Relaxed structures from a DFT study of these cases:
- a regular Si-Si bond with added F near the interface of SiO2 on Si(001) (model 3)
- a regular Si-Si bond near the interface of SiO2 on Si(001) (model 3)

They can include metastable forms and reference structures, such as a clean host or a free molecule. Learned potentials proposed many of the starting structures, and made any amorphous part.

A periodic cell (FH6O69Si133, charge +1), relaxed in r2SCAN:
209
Lattice="10.8886 0 0 0 10.8886 0 0.5359 0.1607 30.0152" pbc="T T T"
O 8.305 2.742 0.246
O 2.816 8.222 0.151
Si 4.378 4.106 0.614
Si 1.672 7.128 0.611
Si 3.932 9.343 0.628
Si 1.268 1.275 0.673
Si 9.138 9.087 0.743
Si 7.246 1.584 0.759
Si 7.438 7.39 0.765
Si 9.411 3.794 0.877
Si 2.822 5.43 1.834
Si 5.574 8.235 1.936
Si 2.823 0.064 1.954
Si 5.655 2.776 2.034
Si 8.297 5.542 1.979
Si 0.09 8.221 1.967
Si 8.309 10.864 2.068
Si 0.046 2.616 2.16
Si 4.213 6.788 3.244
Si 4.216 1.409 3.314
Si 1.481 4.108 3.292
Si 1.447 9.599 3.33
Si 6.949 4.186 3.381
Si 9.704 6.816 3.367
Si 6.843 9.601 3.383
Si 9.629 1.283 3.507
Si 2.849 8.186 4.608
Si 5.535 0.075 4.737
Si 2.852 2.776 4.665
Si 8.284 2.772 4.725
Si 0.16 5.461 4.707
Si 5.543 5.503 4.705
Si 8.278 8.209 4.665
Si 0.148 10.878 4.807
Si 1.51 6.853 6.032
Si 6.919 6.87 6.042
Si 4.178 9.551 6.023
Si 1.512 1.419 6.067
Si 6.91 1.435 6.08
Si 4.194 4.133 6.053
Si 9.669 4.119 6.06
Si 9.623 9.536 6.088
Si 2.868 0.041 7.4
Si 8.282 0.061 7.42
Si 0.132 2.765 7.416
Si 5.561 2.796 7.423
Si 2.85 5.503 7.413
Si 8.29 5.503 7.378
Si 5.561 8.234 7.402
Si 11.017 8.192 7.402
Si 9.64 6.853 8.749
Si 1.481 9.589 8.738
Si 4.233 1.403 8.763
Si 9.651 1.421 8.783
Si 1.483 4.131 8.761
Si 6.937 4.165 8.756
Si 4.209 6.875 8.771
Si 6.908 9.604 8.775
Si 11.035 0.058 10.112
Si 2.856 2.753 10.089
Si 8.289 2.81 10.124
Si 5.589 5.524 10.116
Si 10.988 5.487 10.089
Si 8.288 8.238 10.095
Si 2.837 8.255 10.108
Si 5.597 0.095 10.167
Si 4.227 4.111 11.414
Si 1.451 6.857 11.405
Si 9.663 9.595 11.445
Si 1.512 1.41 11.48
Si 6.973 1.479 11.542
Si 9.64 4.165 11.494
Si 6.935 6.904 11.478
Si 4.185 9.637 11.479
Si 2.847 5.49 12.682
Si 11.084 2.827 12.797
Si 10.959 8.174 12.775
Si 5.577 8.308 12.794
Si 2.857 0.097 12.908
Si 8.412 0.107 12.855
Si 5.536 2.814 12.877
Si 8.275 5.535 12.855
Si 4.165 6.864 13.994
Si 1.55 4.195 14.134
Si 1.461 9.479 14.101
Si 6.935 9.726 14.124
Si 9.684 1.623 14.207
Si 6.849 4.245 14.214
Si 9.611 6.902 14.235
Si 4.195 1.483 14.315
Si 2.805 8.099 15.42
Si 8.229 2.875 15.499
Si 11.055 5.525 15.485
Si 5.477 5.674 15.475
Si 8.157 8.294 15.483
Si 5.63 0.144 15.61
O 10.723 1.091 15.637
Si 2.892 2.944 15.647
Si 0.366 10.323 15.944
Si 4.508 9.198 16.504
Si 6.302 7.523 16.603
Si 9.88 3.958 16.728
O 1.912 2.187 16.773
Si 7.275 1.267 16.929
Si 4.048 4.561 16.896
Si 1.713 6.599 16.878
H 1.454 10.521 16.937
Si 0.315 2.108 17.008
Si 9.255 9.637 16.996
O 8.368 0.098 17.35
O 2.851 5.559 17.459
O 4.94 4.014 18.147
H 9.512 4.31 18.102
O 0.918 7.283 18.128
O 6.867 2.191 18.224
O 10.873 1.266 18.353
O 9.652 8.847 18.369
Si 5.378 8.495 18.485
Si 6.261 3.525 18.945
Si 10.524 7.647 19.039
O 7.352 4.752 19.051
O 9.585 6.323 19.215
O 6.014 9.792 19.251
O 4.652 7.521 19.556
F 7.335 7.331 19.651
Si 8.127 5.959 19.815
Si 10.853 1.299 19.994
O 0.734 2.652 20.396
O 5.812 3.107 20.425
O 9.319 1.309 20.54
O 11.059 8.183 20.46
O 0.661 10.83 20.579
O 4.649 0.715 20.72
Si 5.697 10.37 20.744
O 3.252 2.905 21.016
Si 4.698 2.254 21.242
Si 4.666 7.606 21.183
O 1.654 4.987 21.319
O 7.055 10.971 21.338
Si 1.756 3.355 21.444
O 8.185 5.73 21.398
Si 10.942 9.527 21.361
O 3.148 7.269 21.603
O 5.093 9.122 21.596
O 9.374 9.826 21.642
Si 8.596 0.356 21.654
O 5.693 6.535 21.822
Si 2.344 6.067 22.319
Si 7.015 5.908 22.519
O 5.163 2.306 22.787
O 0.783 9.236 22.767
O 1.322 2.815 22.901
O 8.682 1.057 23.098
O 6.759 4.425 23.067
O 3.45 5.211 23.138
O 1.281 6.71 23.343
H 1.619 3.248 23.708
O 7.493 6.912 23.684
Si 5.975 3.243 23.828
Si 0.602 8.074 23.893
O 9.931 7.76 24.133
Si 8.048 1.111 24.582
O 6.99 2.33 24.677
Si 3.755 5.02 24.705
O 4.943 3.948 24.842
Si 8.607 7.18 24.831
O 7.292 10.595 24.9
O 2.411 4.332 25.292
O 1.266 8.559 25.268
O 4.11 6.451 25.353
O 9.269 1.403 25.596
O 8.888 5.753 25.553
O 5.501 8.717 25.739
H 2.784 10.528 25.762
O 8.053 8.272 25.899
Si 6.935 9.448 25.994
O 0.706 2.623 26.231
Si 4.549 7.589 26.428
Si 2.108 9.384 26.383
Si 1.957 3.556 26.635
Si 10.106 2.187 26.725
O 3.225 8.346 26.978
O 9.336 3.572 27.096
Si 9.014 5.165 27.056
O 3.174 2.662 27.198
O 5.38 4.147 27.442
O 6.918 10.182 27.439
O 1.101 9.94 27.529
O 5.365 6.819 27.603
O 5.362 1.448 27.736
O 1.634 4.701 27.713
O 7.63 5.428 27.834
O 10.215 6.015 27.756
O 10.312 1.135 27.942
Si 4.578 2.839 27.974
Si 6.053 5.451 28.138
Si 6.142 0.243 28.491
Si 0.601 5.528 28.626
Si 11.026 10.707 28.579
O 9.928 9.667 29.17
O 1.408 6.755 29.29
H 7.691 7.326 29.345
O 5.086 10.211 29.303
O 7.211 0.944 29.473
H 2.289 2.348 29.647
O 4.348 3.148 29.557
O 10.924 4.498 29.716
O 5.806 5.339 29.742
O 0.961 0.268 29.897

A periodic cell (FH6O69Si133, net moment 1 μB), relaxed in r2SCAN:
209
Lattice="10.8886 0 0 0 10.8886 0 0.5359 0.1607 30.0152" pbc="T T T"
O 2.791 8.161 0.136
O 8.303 2.682 0.223
Si 4.38 4.101 0.629
Si 1.629 7.077 0.585
Si 3.902 9.29 0.612
Si 1.259 1.275 0.703
Si 7.433 7.357 0.735
Si 9.111 9.091 0.712
Si 7.222 1.553 0.757
Si 9.421 3.753 0.798
Si 2.792 5.389 1.833
Si 8.309 5.496 1.933
Si 0.065 8.19 1.937
Si 5.558 8.181 1.915
Si 2.8 10.895 1.95
Si 5.658 2.757 2.043
Si 8.272 10.823 2.073
Si 10.911 2.602 2.16
Si 4.207 6.73 3.238
Si 4.211 1.354 3.302
Si 1.474 4.057 3.306
Si 9.701 6.761 3.345
Si 1.438 9.532 3.325
Si 6.979 4.136 3.377
Si 6.825 9.531 3.384
Si 9.614 1.234 3.492
Si 2.838 8.115 4.611
Si 2.842 2.7 4.67
Si 8.279 2.7 4.735
Si 0.147 5.402 4.712
Si 5.545 5.431 4.695
Si 8.265 8.129 4.663
Si 5.516 10.893 4.737
Si 0.127 10.81 4.79
Si 4.203 4.049 6.05
Si 1.512 6.772 6.042
Si 4.167 9.472 6.034
Si 1.493 1.33 6.064
Si 6.905 1.348 6.083
Si 9.672 4.033 6.071
Si 6.922 6.776 6.051
Si 9.62 9.45 6.084
Si 5.552 2.696 7.43
Si 11.018 2.668 7.434
Si 2.853 5.407 7.42
Si 8.287 5.391 7.399
Si 5.553 8.132 7.403
Si 11.009 8.097 7.411
Si 2.828 10.832 7.409
Si 8.276 10.849 7.424
Si 4.194 1.308 8.752
Si 9.648 1.306 8.799
Si 1.5 4.023 8.776
Si 6.939 4.037 8.783
Si 9.661 6.725 8.762
Si 4.219 6.764 8.79
Si 1.47 9.469 8.773
Si 6.911 9.483 8.774
Si 2.861 2.657 10.132
Si 5.59 5.394 10.143
Si 11.017 5.362 10.124
Si 2.837 8.122 10.142
Si 8.289 8.09 10.092
Si 5.537 10.848 10.113
Si 11.017 10.823 10.146
Si 8.282 2.669 10.162
Si 1.518 1.288 11.499
Si 6.873 1.301 11.491
Si 4.237 4.01 11.489
Si 9.675 4.021 11.516
Si 1.502 6.702 11.479
Si 6.96 6.75 11.501
Si 9.644 9.425 11.457
Si 4.186 9.513 11.5
Si 11.06 2.645 12.84
Si 2.894 5.361 12.846
Si 10.993 8.032 12.805
Si 5.569 8.139 12.794
Si 8.223 10.76 12.759
Si 5.542 2.66 12.91
Si 8.322 5.389 12.886
Si 2.852 10.851 12.932
Si 9.609 1.221 14.023
Si 1.469 9.355 14.145
Si 1.563 3.988 14.221
Si 6.956 4.02 14.232
Si 4.27 6.771 14.162
Si 6.901 9.445 14.206
Si 9.68 6.739 14.281
Si 4.192 1.341 14.366
Si 10.871 10.658 15.365
Si 8.38 2.605 15.456
Si 5.723 5.537 15.549
Si 2.859 8.055 15.533
Si 11.108 5.354 15.569
Si 8.25 8.094 15.601
Si 5.632 10.853 15.616
Si 3.021 2.889 15.778
O 0.988 0.808 16.14
Si 10.06 3.625 16.724
Si 4.126 9.524 16.819
Si 7.286 1.123 16.889
Si 4.197 4.525 16.905
Si 1.782 6.493 16.932
Si 9.367 9.678 16.869
Si 7.015 6.751 17.028
Si 0.743 1.975 17.236
O 2.272 2.538 17.252
H 3.149 10.463 17.443
O 8.379 10.892 17.392
O 3.008 5.532 17.455
H 9.58 4.005 18.067
O 6.758 1.962 18.186
O 4.994 3.959 18.212
O 1.041 7.12 18.247
O 9.992 8.937 18.187
O 11.085 1.261 18.574
F 6.907 8.901 18.664
Si 5.295 8.95 18.729
O 9.495 6.397 18.949
Si 6.261 3.292 18.957
Si 10.567 7.628 18.956
O 7.486 4.364 19.096
Si 7.925 5.946 19.13
O 5.049 10.338 19.54
O 4.87 7.707 19.699
Si 10.795 1.272 20.157
O 5.75 2.847 20.417
O 9.199 1.213 20.503
O 10.928 8.129 20.455
O 0.564 2.627 20.726
O 7.641 6.397 20.681
O 0.564 10.792 20.736
O 3.17 3.099 21.019
Si 5.325 10.554 21.117
Si 4.566 7.703 21.303
O 6.888 10.896 21.314
Si 10.797 9.455 21.381
Si 4.577 2.468 21.458
O 1.471 5.018 21.476
O 3.029 7.252 21.509
Si 8.439 0.28 21.607
O 4.4 0.871 21.604
Si 1.679 3.397 21.599
O 9.218 9.746 21.644
O 4.873 9.193 21.876
O 5.523 6.68 22.098
Si 7.062 6.192 22.183
Si 2.271 6.108 22.368
O 7.11 4.644 22.686
O 0.669 9.211 22.773
O 5.071 2.948 22.909
O 8.562 1.024 23.031
O 1.48 2.845 23.102
O 3.408 5.287 23.172
O 7.84 7.077 23.297
O 1.302 6.773 23.465
Si 6.232 3.725 23.701
H 2.005 3.219 23.818
Si 0.666 8.159 23.99
Si 7.987 1.271 24.511
O 7.132 2.653 24.512
O 10.063 7.841 24.458
O 5.437 4.69 24.738
Si 3.9 5.202 24.699
Si 8.59 7.29 24.718
O 7.073 10.871 24.935
O 1.48 8.78 25.217
O 2.83 4.15 25.339
O 3.855 6.653 25.391
O 9.263 1.46 25.489
O 8.67 5.864 25.503
O 7.88 8.418 25.642
O 5.364 8.851 25.73
Si 6.804 9.593 25.913
H 2.877 10.732 25.992
O 0.727 2.692 26.123
Si 4.462 7.706 26.462
Si 2.16 9.545 26.465
Si 10.115 2.256 26.606
Si 2.008 3.557 26.601
O 9.324 3.638 26.935
Si 8.915 5.211 26.968
O 3.214 8.489 27.138
O 3.037 2.599 27.395
O 5.209 4.141 27.418
O 6.885 10.185 27.422
O 1.569 4.808 27.515
O 5.333 6.832 27.527
O 1.024 10.005 27.522
O 5.317 1.434 27.727
O 10.117 6.041 27.703
O 7.535 5.349 27.79
O 10.289 1.222 27.851
Si 4.51 2.801 28.026
Si 5.955 5.437 28.079
Si 6.102 0.227 28.487
Si 0.532 5.52 28.527
Si 10.959 10.801 28.552
O 9.863 9.76 29.156
O 1.343 6.703 29.272
H 7.681 7.275 29.318
O 5.055 10.177 29.292
O 7.165 0.926 29.473
O 4.401 3.08 29.617
O 10.892 4.41 29.57
H 2.335 2.382 29.742
O 5.723 5.346 29.69
O 0.896 0.361 29.864

A periodic cell (FH6O69Si133, charge -1), relaxed in r2SCAN:
209
Lattice="10.8886 0 0 0 10.8886 0 0.5359 0.1607 30.0152" pbc="T T T"
O 2.789 8.162 0.136
O 8.3 2.68 0.223
Si 4.374 4.093 0.624
Si 1.63 7.074 0.588
Si 3.905 9.289 0.61
Si 1.255 1.27 0.703
Si 7.43 7.356 0.743
Si 9.113 9.085 0.718
Si 7.221 1.546 0.752
Si 9.417 3.75 0.806
Si 2.791 5.387 1.836
Si 8.305 5.495 1.94
Si 0.065 8.186 1.944
Si 5.554 8.183 1.922
Si 2.8 10.896 1.949
Si 5.654 2.753 2.04
Si 8.271 10.822 2.075
Si 10.908 2.598 2.165
Si 4.202 6.734 3.245
Si 4.206 1.357 3.306
Si 1.469 4.059 3.311
Si 1.435 9.536 3.329
Si 6.971 4.137 3.38
Si 9.695 6.763 3.354
Si 6.82 9.536 3.39
Si 9.608 1.237 3.499
Si 2.834 8.122 4.619
Si 2.838 2.706 4.676
Si 8.274 2.707 4.743
Si 0.142 5.406 4.72
Si 5.541 5.437 4.702
Si 8.261 8.136 4.671
Si 5.511 10.899 4.745
Si 0.124 10.816 4.797
Si 4.16 9.483 6.045
Si 1.486 1.34 6.073
Si 6.898 1.357 6.094
Si 9.665 4.042 6.081
Si 4.196 4.059 6.059
Si 1.504 6.781 6.051
Si 6.914 6.787 6.062
Si 9.614 9.46 6.093
Si 5.546 2.71 7.441
Si 11.012 2.68 7.447
Si 2.848 5.42 7.431
Si 8.281 5.404 7.411
Si 5.546 8.146 7.417
Si 11.003 8.11 7.422
Si 2.822 10.846 7.421
Si 8.27 10.861 7.435
Si 4.186 1.327 8.766
Si 9.64 1.321 8.813
Si 1.493 4.04 8.79
Si 6.931 4.053 8.796
Si 9.652 6.743 8.776
Si 4.209 6.78 8.804
Si 1.461 9.485 8.785
Si 6.902 9.502 8.791
Si 11.01 5.383 10.137
Si 8.279 8.109 10.11
Si 5.528 10.874 10.132
Si 2.857 2.68 10.151
Si 8.274 2.687 10.176
Si 5.584 5.415 10.158
Si 2.829 8.141 10.158
Si 11.007 10.838 10.162
Si 1.508 1.308 11.51
Si 6.861 1.333 11.515
Si 4.231 4.039 11.511
Si 9.664 4.045 11.529
Si 1.487 6.728 11.497
Si 6.949 6.771 11.522
Si 9.629 9.447 11.479
Si 4.178 9.535 11.516
Si 11.049 2.669 12.848
Si 10.971 8.05 12.828
Si 5.562 8.166 12.816
Si 8.202 10.782 12.782
Si 5.542 2.703 12.944
Si 2.891 5.401 12.865
Si 8.314 5.408 12.907
Si 2.839 10.871 12.945
Si 9.588 1.258 14.033
Si 1.555 4.016 14.221
Si 4.258 6.816 14.195
Si 1.455 9.373 14.158
Si 6.893 9.464 14.243
Si 6.944 4.077 14.286
Si 9.655 6.763 14.314
Si 4.193 1.357 14.371
Si 10.851 10.687 15.36
Si 8.367 2.629 15.488
Si 11.106 5.379 15.575
Si 5.746 5.647 15.593
Si 2.874 8.134 15.567
Si 5.586 10.85 15.646
Si 8.211 8.091 15.651
Si 3.029 2.918 15.761
O 0.989 0.836 16.108
Si 10.074 3.642 16.734
Si 7.253 1.119 16.895
Si 4.207 4.568 16.87
Si 1.794 6.534 16.919
Si 4.128 9.55 16.949
Si 9.356 9.691 16.867
Si 0.76 1.99 17.219
O 2.286 2.558 17.234
Si 6.806 7.012 17.185
O 3.003 5.549 17.431
O 8.338 10.877 17.399
H 3.139 10.528 17.494
H 9.637 4.017 18.092
O 6.743 1.967 18.192
O 4.992 3.965 18.166
O 1.056 7.131 18.247
O 10.048 8.977 18.166
O 11.112 1.257 18.554
Si 5.618 8.68 18.584
Si 6.282 3.341 18.909
O 9.502 6.431 18.921
Si 10.576 7.65 18.938
O 7.519 4.391 18.977
Si 7.918 5.991 19.078
F 7.209 8.783 19.123
O 5.291 10.18 19.324
O 4.934 7.593 19.647
Si 10.822 1.285 20.135
O 5.789 2.98 20.399
O 10.942 8.142 20.443
O 9.228 1.246 20.486
O 0.596 2.645 20.687
O 7.67 6.308 20.68
O 0.577 10.808 20.739
Si 5.395 10.523 20.883
O 3.197 3.134 21.003
O 4.405 0.854 21.241
Si 4.619 7.703 21.224
O 6.894 10.988 21.288
Si 4.605 2.444 21.351
O 1.489 5.041 21.443
Si 10.792 9.468 21.359
O 3.075 7.266 21.479
Si 8.45 0.301 21.566
Si 1.702 3.42 21.564
O 9.211 9.758 21.596
O 4.914 9.219 21.733
O 5.549 6.711 22.108
Si 7.061 6.148 22.163
Si 2.308 6.128 22.322
O 7.057 4.599 22.676
O 0.63 9.223 22.774
O 5.092 2.777 22.859
O 8.607 1.002 23.018
O 1.479 2.866 23.067
O 3.421 5.273 23.136
O 7.867 7.005 23.292
O 1.349 6.794 23.434
Si 6.201 3.631 23.655
H 2.002 3.242 23.782
Si 0.669 8.152 23.968
Si 8.007 1.238 24.484
O 7.133 2.604 24.493
O 10.085 7.782 24.463
O 5.388 4.563 24.71
Si 3.893 5.168 24.663
Si 8.604 7.243 24.706
O 7.108 10.83 24.918
O 1.471 8.782 25.206
O 2.786 4.161 25.316
O 3.9 6.615 25.37
O 9.267 1.441 25.488
O 8.676 5.825 25.513
O 7.892 8.375 25.634
O 5.379 8.832 25.721
Si 6.826 9.562 25.897
H 2.892 10.711 26.001
O 0.724 2.677 26.128
Si 4.479 7.679 26.44
Si 2.166 9.521 26.456
Si 10.113 2.233 26.606
Si 2.004 3.55 26.589
O 9.325 3.612 26.959
Si 8.921 5.186 26.977
O 3.219 8.45 27.11
O 3.052 2.597 27.366
O 5.227 4.131 27.416
O 6.891 10.169 27.409
O 1.575 4.787 27.529
O 5.348 6.821 27.523
O 1.045 9.978 27.535
O 5.322 1.423 27.727
O 10.123 6.021 27.709
O 10.296 1.194 27.847
O 7.547 5.334 27.81
Si 4.517 2.794 28.014
Si 5.965 5.427 28.081
Si 6.112 0.212 28.475
Si 0.538 5.507 28.533
Si 10.97 10.778 28.553
O 9.872 9.741 29.158
O 1.346 6.695 29.275
H 7.677 7.278 29.325
O 5.065 10.166 29.287
O 7.174 0.913 29.464
O 4.391 3.078 29.605
O 10.898 4.405 29.585
H 2.325 2.373 29.735
O 5.719 5.34 29.69
O 0.897 0.349 29.868

A periodic cell (FH6O69Si133, charge -1), relaxed in r2SCAN:
209
Lattice="10.8886 0 0 0 10.8886 0 0.5359 0.1607 30.0152" pbc="T T T"
O 2.8 8.239 0.107
O 8.283 2.75 0.235
Si 4.393 4.109 0.615
Si 1.65 7.145 0.561
Si 3.921 9.36 0.58
Si 1.257 1.317 0.657
Si 9.135 9.1 0.733
Si 7.239 1.584 0.759
Si 7.432 7.408 0.758
Si 9.364 3.829 0.861
Si 2.812 5.447 1.791
Si 2.814 0.081 1.915
Si 0.089 8.229 1.945
Si 5.561 8.261 1.905
Si 5.657 2.782 2.039
Si 8.27 5.561 1.988
Si 10.925 2.667 2.124
Si 8.311 10.876 2.058
Si 4.205 6.807 3.21
Si 4.206 1.415 3.294
Si 1.479 4.137 3.268
Si 1.448 9.613 3.298
Si 6.941 4.195 3.386
Si 9.706 6.828 3.35
Si 6.836 9.617 3.362
Si 9.631 1.312 3.471
Si 2.848 2.793 4.636
Si 2.847 8.203 4.584
Si 8.282 8.229 4.638
Si 5.528 0.087 4.72
Si 8.289 2.782 4.714
Si 0.163 5.478 4.695
Si 5.533 5.524 4.685
Si 0.145 10.899 4.763
Si 1.499 1.433 6.026
Si 4.191 4.148 6.028
Si 9.677 4.127 6.045
Si 1.516 6.87 6.015
Si 6.931 6.886 6.009
Si 4.174 9.565 6.008
Si 6.909 1.443 6.061
Si 9.632 9.557 6.058
Si 2.838 0.059 7.365
Si 8.29 0.07 7.396
Si 0.145 2.774 7.399
Si 5.56 2.812 7.395
Si 2.859 5.518 7.396
Si 8.3 5.519 7.351
Si 0.135 8.21 7.379
Si 5.576 8.245 7.367
Si 4.19 1.432 8.71
Si 1.498 4.142 8.744
Si 6.942 4.185 8.723
Si 4.245 6.88 8.741
Si 9.664 6.856 8.725
Si 1.487 9.592 8.73
Si 6.92 9.607 8.746
Si 9.658 1.43 8.758
Si 5.553 0.115 10.064
Si 2.869 2.79 10.098
Si 8.308 2.851 10.077
Si 5.598 5.522 10.113
Si 11.031 5.508 10.078
Si 8.284 8.207 10.067
Si 2.896 8.265 10.074
Si 11.016 10.936 10.097
Si 1.509 1.415 11.434
Si 6.871 1.541 11.382
Si 1.562 6.85 11.382
Si 9.629 9.56 11.416
Si 4.239 4.155 11.466
Si 9.666 4.2 11.47
Si 6.958 6.868 11.493
Si 4.244 9.642 11.453
Si 8.192 0.114 12.615
Si 11.053 2.812 12.745
Si 11.052 8.155 12.692
Si 2.886 0.101 12.826
Si 2.922 5.542 12.808
Si 5.612 8.283 12.804
Si 5.595 2.867 12.892
Si 8.312 5.524 12.904
Si 9.561 1.451 13.91
Si 1.495 9.527 14.025
Si 1.548 4.143 14.114
Si 6.961 9.696 14.119
Si 4.236 1.469 14.232
Si 4.28 6.936 14.185
Si 9.762 6.872 14.197
Si 6.946 4.212 14.349
Si 10.597 10.6 15.043
Si 8.952 8.886 15.096
Si 8.287 2.604 15.506
Si 11.038 5.363 15.535
Si 2.737 8.176 15.471
Si 2.959 2.93 15.584
Si 5.505 10.912 15.589
Si 5.762 5.847 15.689
O 10.977 0.307 16.528
O 2.07 2.069 16.688
Si 10.015 3.583 16.716
Si 3.942 9.616 16.82
Si 4.122 4.609 16.852
Si 1.665 6.564 16.86
Si 7.121 1.065 16.956
Si 0.541 1.742 17.154
Si 8.355 9.037 17.293
O 2.89 5.587 17.375
Si 6.851 7.16 17.479
H 3.023 10.594 17.465
O 7.954 10.642 17.512
O 4.83 3.917 18.143
H 9.58 4.013 18.06
O 0.888 7.202 18.14
O 6.684 2.034 18.196
O 9.622 8.78 18.305
Si 5.19 8.469 18.413
O 0.47 1.46 18.733
Si 6.177 3.415 18.912
O 7.316 4.546 18.945
Si 10.442 7.557 19.002
O 9.496 6.254 19.116
O 5.751 9.795 19.233
Si 7.88 6.078 19.471
O 4.421 7.558 19.548
F 7.492 7.664 19.994
Si 10.899 1.231 20.244
O 5.696 3.03 20.404
O 10.98 8.097 20.438
O 9.286 1.101 20.464
O 4.554 0.66 20.841
Si 5.578 10.302 20.754
O 0.659 10.721 20.778
O 0.522 2.525 21.036
O 3.149 2.828 21.134
O 7.94 5.621 21.087
Si 4.53 7.578 21.162
Si 4.625 2.212 21.29
O 6.993 10.834 21.299
Si 10.883 9.381 21.409
Si 8.535 0.213 21.604
O 1.573 4.89 21.564
O 4.981 9.07 21.633
O 3.029 7.219 21.659
O 9.322 9.694 21.729
Si 1.729 3.271 21.777
O 5.548 6.49 21.779
Si 6.955 5.878 22.311
Si 2.329 6.011 22.448
O 5.152 2.3 22.822
O 0.748 9.061 22.803
O 8.633 1.003 23.015
O 6.733 4.443 23.022
O 3.507 5.192 23.21
O 1.584 2.807 23.316
O 7.514 6.883 23.479
O 1.344 6.618 23.575
Si 6.005 3.256 23.802
H 1.874 3.381 24.03
Si 0.583 7.98 23.986
O 9.924 7.633 24.198
Si 8.077 1.116 24.515
O 7.054 2.357 24.641
Si 8.51 7.105 24.722
Si 3.847 5.024 24.763
O 5.011 3.93 24.89
O 7.306 10.623 24.909
O 2.5 4.4 25.425
O 4.218 6.462 25.385
O 1.187 8.568 25.358
O 9.347 1.404 25.486
O 8.698 5.682 25.497
O 7.956 8.213 25.788
O 5.451 8.801 25.783
H 2.807 10.477 25.777
Si 6.932 9.457 25.965
O 0.743 2.66 26.281
Si 2.107 9.361 26.419
Si 4.576 7.611 26.462
Si 10.123 2.181 26.663
Si 2.009 3.559 26.709
O 9.303 3.536 27.035
Si 8.991 5.132 26.983
O 3.211 8.298 27.008
O 3.22 2.632 27.228
O 6.976 10.162 27.435
O 5.404 4.177 27.462
O 10.278 5.968 27.555
O 5.428 6.857 27.632
O 1.155 9.962 27.591
O 5.441 1.464 27.706
O 1.693 4.65 27.846
O 10.285 1.111 27.876
O 7.683 5.416 27.89
Si 4.637 2.839 27.973
Si 6.096 5.472 28.158
Si 6.178 0.231 28.465
Si 0.578 5.549 28.577
Si 11.014 10.726 28.573
O 1.349 6.802 29.245
O 9.925 9.672 29.157
O 5.081 10.215 29.247
H 7.707 7.342 29.335
O 7.219 0.915 29.485
H 2.301 2.365 29.619
O 4.407 3.124 29.56
O 10.786 4.602 29.67
O 5.825 5.351 29.759
O 0.893 0.339 29.905
